Relaxed crystal structures

NaAg2Zn3 (P6/mmm), relaxed in r2SCAN:
{"group": "P6/mmm", "cell": {"a": 5.287, "c": 4.445}, "sites": [["Na", "1a", 0, 0, 0], ["Ag", "2c", "1/3", "2/3", 0], ["Zn", "3g", 0.5, 0, 0.5]]}

SmPd2Pt3 (P6/mmm), relaxed in r2SCAN:
{"group": "P6/mmm", "cell": {"a": 5.309, "c": 4.442}, "sites": [["Sm", "1a", 0, 0, 0], ["Pd", "2c", "1/3", "2/3", 0], ["Pt", "3g", 0.5, 0, 0.5]]}

PrZn5 (P6/mmm), relaxed in r2SCAN:
{"group": "P6/mmm", "cell": {"a": 5.378, "c": 4.175}, "sites": [["Pr", "1a", 0, 0, 0], ["Zn", "2c", "1/3", "2/3", 0], ["Zn", "3g", 0.5, 0, 0.5]]}

NaZn3Ga2 (P6/mmm), relaxed in r2SCAN:
{"group": "P6/mmm", "cell": {"a": 5.477, "c": 4.142}, "sites": [["Na", "1a", 0, 0, 0], ["Ga", "2c", "1/3", "2/3", 0], ["Zn", "3g", 0.5, 0, 0.5]]}
